Relaxed structures: Hf2IrGa3

In Hf2IrGa3, a fraction x of the Hf atoms was replaced by Zr. Every composition used one cell of 12 atoms with 4 of these sites, and the atoms and the lattice relaxed.

Hf3ZrIr2Ga6 (R3m), relaxed in PBEsol:
{"group": "R3m", "cell": {"a": 5.171, "c": 25.215}, "sites": [["Ga", "9b", 0.0004, 0.5002, 0.25], ["Ga", "9b", 0.1667, 0.3335, 0.0833], ["Hf", "3a", 0, 0, 0.3146], ["Hf", "3a", 0, 0, 0.6855], ["Hf", "3a", 0, 0, 0.8144], ["Ir", "3a", 0, 0, 0.0001], ["Ir", "3a", 0, 0, 0.4997], ["Zr", "3a", 0, 0, 0.1857]]}

HfZrIrGa3 (R3m), relaxed in r2SCAN:
{"group": "R3m", "cell": {"a": 5.211, "c": 12.67}, "sites": [["Ga", "9b", 0.0002, 0.5001, 0.5], ["Hf", "3a", 0, 0, 0.371], ["Ir", "3a", 0, 0, 0.0004], ["Zr", "3a", 0, 0, 0.6286]]}

HfZrIrGa3 (R3m), relaxed in PBEsol:
{"group": "R3m", "cell": {"a": 5.181, "c": 12.614}, "sites": [["Ga", "9b", 0.0003, 0.5001, 0.5], ["Hf", "3a", 0, 0, 0.3709], ["Ir", "3a", 0, 0, 0.0004], ["Zr", "3a", 0, 0, 0.6286]]}

HfZr3Ir2Ga6 (R3m), relaxed in PBEsol:
{"group": "R3m", "cell": {"a": 5.192, "c": 25.232}, "sites": [["Ga", "9b", 0.0001, 0.5001, 0.75], ["Ga", "9b", 0.1669, 0.3337, 0.5833], ["Hf", "3a", 0, 0, 0.1854], ["Ir", "3a", 0, 0, 0.5003], ["Ir", "3a", 0, 0, 0], ["Zr", "3a", 0, 0, 0.3142], ["Zr", "3a", 0, 0, 0.6856], ["Zr", "3a", 0, 0, 0.8144]]}
